Relaxed point defects in BeZn3Te4 (I-42m)

Each is one defect in a periodic cell, named by the atoms that it adds and removes. Nearby atoms may have rearranged, and its site needn't be the most stable one. Unless it was free, the lattice is the bulk crystal's, which may come from another functional.

One interstitial Zn atom (Be6Te24Zn19, charge +2), relaxed in r2SCAN:
49
Lattice="3.0012 -9.0036 -5.9889 3.0012 9.0036 -5.9889 9.0036 -3.0012 5.9889" pbc="T T T"
Zn 6.026 -2.998 -8.977
Zn 8.983 0 -9.001
Zn 6.006 2.995 -8.967
Te 4.441 -4.405 -7.417
Te 7.591 -1.576 -7.427
Te 4.436 1.57 -7.42
Zn 5.967 -6.026 -5.985
Be 9.01 -2.987 -6.01
Be 14.992 -2.983 -5.975
Zn 6.038 0.003 -6.002
Zn 12.003 0.001 -5.98
Be 3.073 3.002 -5.995
Zn 6.01 5.989 -5.965
Te 7.602 -4.45 -4.6
Te 4.426 -1.573 -4.585
Te 10.441 -1.597 -4.565
Te 7.574 1.596 -4.565
Te 4.409 -7.576 -4.549
Te 13.605 -4.418 -4.539
Te 4.428 4.425 -4.545
Zn 5.894 -3.163 -3.141
Zn 9.014 0.003 -3.103
Zn 12.032 -2.985 -3.01
Zn 6.002 3.003 -3.009
Zn 8.888 -5.881 -2.853
Zn 3.113 -0.162 -2.846
Te 7.382 -1.462 -1.489
Te 10.63 1.468 -1.484
Te 7.407 4.593 -1.459
Te 10.564 -10.594 -1.42
Te 7.408 -7.449 -1.425
Te 4.577 -4.584 -1.423
Te 10.617 -4.568 -1.443
Te 1.399 -1.439 -1.394
Te 4.578 1.441 -1.434
Be 6.003 -6.016 -0.016
Be 12.001 -6.017 -0.01
Zn 9.008 -3.085 0.002
Be 5.94 -0.002 -0.002
Zn 9.013 0.002 -0.013
Zn 9.01 3.121 -0.008
Te 10.603 -7.444 1.417
Te 7.386 -4.563 1.429
Te 4.566 -1.417 1.433
Te 10.625 -1.455 1.483
Te 7.4 1.458 1.469
Zn 9.129 -5.862 2.831
Zn 5.982 -2.974 3
Zn 8.999 -0.002 3.105

One interstitial Be atom (Be7Te24Zn18, charge +2), relaxed in r2SCAN:
49
Lattice="3.0012 -9.0036 -5.9889 3.0012 9.0036 -5.9889 9.0036 -3.0012 5.9889" pbc="T T T"
Zn 6.036 -2.971 -8.96
Te 4.459 -4.391 -7.396
Te 7.61 -1.552 -7.412
Te 4.454 1.606 -7.408
Be 3.003 -8.963 -5.956
Zn 5.987 -6.011 -5.963
Be 3.021 -3.004 -5.964
Be 9.026 -2.967 -5.991
Zn 6.047 0.029 -5.994
Be 3.077 3.021 -5.975
Zn 6.021 6.007 -5.958
Te 7.625 -4.431 -4.575
Te 10.458 -1.572 -4.55
Te 4.446 -1.541 -4.555
Te 7.59 1.617 -4.556
Te 4.43 -7.561 -4.525
Te 13.615 -4.384 -4.514
Te 4.44 4.446 -4.525
Zn 5.95 -3.099 -3.091
Zn 9.02 0.019 -3.093
Zn 6.014 -8.98 -2.987
Zn 3.029 -5.976 -2.97
Zn 12.038 -2.953 -2.98
Zn 6.019 3.018 -2.99
Zn 8.933 -5.884 -2.861
Zn 3.101 -0.132 -2.841
Te 10.584 -10.578 -1.411
Te 7.447 -7.43 -1.414
Te 4.609 -4.555 -1.408
Te 10.644 -4.57 -1.425
Te 1.397 -1.425 -1.383
Te 7.47 -1.395 -1.406
Te 10.565 1.428 -1.392
Te 4.587 1.452 -1.424
Te 7.421 4.617 -1.443
Zn 9.03 -8.986 0.023
Be 6.028 -6 -0.007
Zn 9.025 -3.096 0.012
Be 5.959 0.006 0.006
Be 9.049 0.017 0.025
Zn 9.018 3.153 0.021
Te 4.583 -1.404 1.447
Te 10.571 -1.391 1.429
Te 7.48 1.415 1.416
Te 10.603 -7.418 1.451
Te 7.405 -4.56 1.451
Zn 9.102 -5.878 2.889
Zn 6.002 -2.961 3.01
Zn 9.023 0.016 3.122
